Relaxed crystal structures

RbSO4F (P-1), relaxed in r2SCAN:
{"group": "P-1", "cell": {"a": 5.5, "b": 5.561, "c": 7.539, "alpha": 100.77, "beta": 105.95, "gamma": 93.74}, "sites": [["Rb", "2i", 0.1067, 0.3406, 0.2415], ["S", "2i", 0.3829, 0.2248, 0.7887], ["O", "2i", 0.1654, 0.1807, 0.8557], ["O", "2i", 0.3438, 0.3783, 0.6508], ["O", "2i", 0.3689, 0.7304, 0.0728], ["O", "2i", 0.4312, 0.9491, 0.6801], ["F", "2i", 0.2049, 0.8538, 0.5211]]}

RbNbOF4 (C2), relaxed in r2SCAN:
{"group": "C2", "cell": {"a": 9.455, "b": 4.006, "c": 6.604, "beta": 114.48}, "sites": [["Nb", "2a", 0, 0.06, 0], ["O", "2a", 0, 0.5038, 0], ["Rb", "2b", 0, 0.5178, 0.5], ["F", "4c", 0.1671, -0.0028, 0.2918], ["F", "4c", 0.1345, -0.0015, 0.8489]]}

RbSbOF4 (Imma), relaxed in r2SCAN:
{"group": "Imma", "cell": {"a": 7.365, "b": 8.204, "c": 8.003}, "sites": [["Rb", "4e", 0, 0.25, 0.7057], ["Sb", "4c", 0.25, 0.25, 0.25], ["O", "4e", 0, 0.25, 0.3216], ["F", "8g", 0.25, 0.0157, 0.25], ["F", "8i", 0.1906, 0.25, 0.0171]]}

CsSbOF4 (Imma), relaxed in r2SCAN:
{"group": "Imma", "cell": {"a": 7.408, "b": 8.609, "c": 8.423}, "sites": [["Cs", "4e", 0, 0.25, 0.7041], ["Sb", "4c", 0.25, 0.25, 0.25], ["O", "4e", 0, 0.25, 0.3163], ["F", "8g", 0.25, 0.0267, 0.25], ["F", "8i", 0.1909, 0.25, 0.0286]]}

RbSbOF4 (P-1), relaxed in r2SCAN:
{"group": "P-1", "cell": {"a": 6.211, "b": 7.163, "c": 6.205, "alpha": 84.7, "beta": 112.65, "gamma": 86.09}, "sites": [["Sb", "1a", 0, 0, 0], ["Sb", "1c", 0, 0.5, 0], ["O", "2i", 0.1184, 0.2419, 0.0113], ["Rb", "2i", 0.3302, 0.2379, 0.6367], ["F", "2i", 0.1892, 0.9383, 0.3319], ["F", "2i", 0.2626, 0.9113, 0.9326], ["F", "2i", 0.3041, 0.5295, 0.2305], ["F", "2i", 0.0969, 0.5645, 0.7466]]}

RbSbOF4 (P-1), relaxed in r2SCAN:
{"group": "P-1", "cell": {"a": 5.344, "b": 7.402, "c": 7.075, "alpha": 90.28, "beta": 118.61, "gamma": 71.09}, "sites": [["Sb", "1a", 0, 0, 0], ["Sb", "1c", 0, 0.5, 0], ["O", "2i", -0.0501, 0.2612, 0.9121], ["Rb", "2i", 0.033, 0.2365, 0.5242], ["F", "2i", 0.3386, 0.9735, 0.2861], ["F", "2i", 0.2559, 0.9112, 0.8735], ["F", "2i", 0.3654, 0.3676, 0.2739], ["F", "2i", 0.2157, 0.4807, 0.8428]]}

RbRuClF4 (Ima2), relaxed in r2SCAN:
{"group": "Ima2", "cell": {"a": 7.702, "b": 7.725, "c": 9.187}, "sites": [["Ru", "4a", 0, 0, 0], ["Cl", "4a", 0, 0, 0.2481], ["F", "4a", 0, 0, 0.7868], ["F", "4b", 0.25, 0.0739, -0.0107], ["F", "8c", 0.0551, 0.7642, 0.9979], ["Rb", "4b", 0.25, 0.4589, 0.0694]]}

RbTcClF4 (Ima2), relaxed in r2SCAN:
{"group": "Ima2", "cell": {"a": 7.823, "b": 7.618, "c": 9.509}, "sites": [["Tc", "4a", 0, 0, 0], ["Cl", "4a", 0, 0, 0.2407], ["F", "4a", 0, 0, 0.796], ["F", "4b", 0.25, 0.0587, 0.992], ["F", "8c", 0.0412, 0.7515, 0.9993], ["Rb", "4b", 0.25, 0.4677, 0.0755]]}

RbIF8 (I4mm), relaxed in r2SCAN:
{"group": "I4mm", "cell": {"a": 5.808, "c": 9.247}, "sites": [["Rb", "2a", 0, 0, 0], ["I", "2a", 0, 0, 0.4232], ["F", "8c", 0.1961, 0.1961, 0.3096], ["F", "8d", 0.2774, 0, 0.5342]]}

CsIF8 (I4mm), relaxed in r2SCAN:
{"group": "I4mm", "cell": {"a": 6.005, "c": 9.557}, "sites": [["Cs", "2a", 0, 0, 0], ["I", "2a", 0, 0, 0.4225], ["F", "8c", 0.1896, 0.1896, 0.3127], ["F", "8d", 0.2688, 0, 0.5301]]}

RbTcF8 (I4mm), relaxed in r2SCAN:
{"group": "I4mm", "cell": {"a": 5.773, "c": 9.082}, "sites": [["Rb", "2a", 0, 0, 0], ["Tc", "2a", 0, 0, 0.4233], ["F", "8c", 0.1953, 0.1953, 0.3089], ["F", "8d", 0.2759, 0, 0.535]]}

RbIF8 (Amm2), relaxed in r2SCAN:
{"group": "Amm2", "cell": {"a": 5.608, "b": 5.866, "c": 9.355}, "sites": [["Rb", "2a", 0, 0, 0], ["I", "2b", 0.5, 0, 0.3668], ["F", "4c", 0.2221, 0, 0.4836], ["F", "8f", 0.2936, 0.1934, 0.2568], ["F", "4e", 0.5, 0.2818, 0.4716]]}

RbXeF7 (Cm), relaxed in r2SCAN:
{"group": "Cm", "cell": {"a": 9.914, "b": 5.647, "c": 5.397, "beta": 87.34}, "sites": [["Xe", "2a", 0, 0, 0], ["Rb", "2a", 0.6632, 0, 0.5243], ["F", "2a", 0.1086, 0, 0.6781], ["F", "4b", 0.1434, 0.2375, 0.0584], ["F", "4b", 0.9135, 0.2149, 0.2598], ["F", "4b", 0.9017, 0.2274, 0.8002]]}

RbXeF5 (Imm2), relaxed in r2SCAN:
{"group": "Imm2", "cell": {"a": 4.355, "b": 9.311, "c": 7.415}, "sites": [["Xe", "2a", 0, 0, 0], ["Rb", "2b", 0, 0.5, 0.0277], ["F", "2a", 0, 0, 0.2787], ["F", "4d", 0, 0.2057, 0.0844], ["F", "4d", 0, 0.1269, 0.7765]]}

RbIF8 (Amm2), relaxed in LDA:
{"group": "Amm2", "cell": {"a": 5.435, "b": 5.724, "c": 8.966}, "sites": [["Rb", "2a", 0, 0, 0], ["I", "2b", 0.5, 0, 0.3702], ["F", "4c", 0.2171, 0, 0.4938], ["F", "8f", 0.2866, 0.1974, 0.2559], ["F", "4e", 0.5, 0.2899, 0.4773]]}
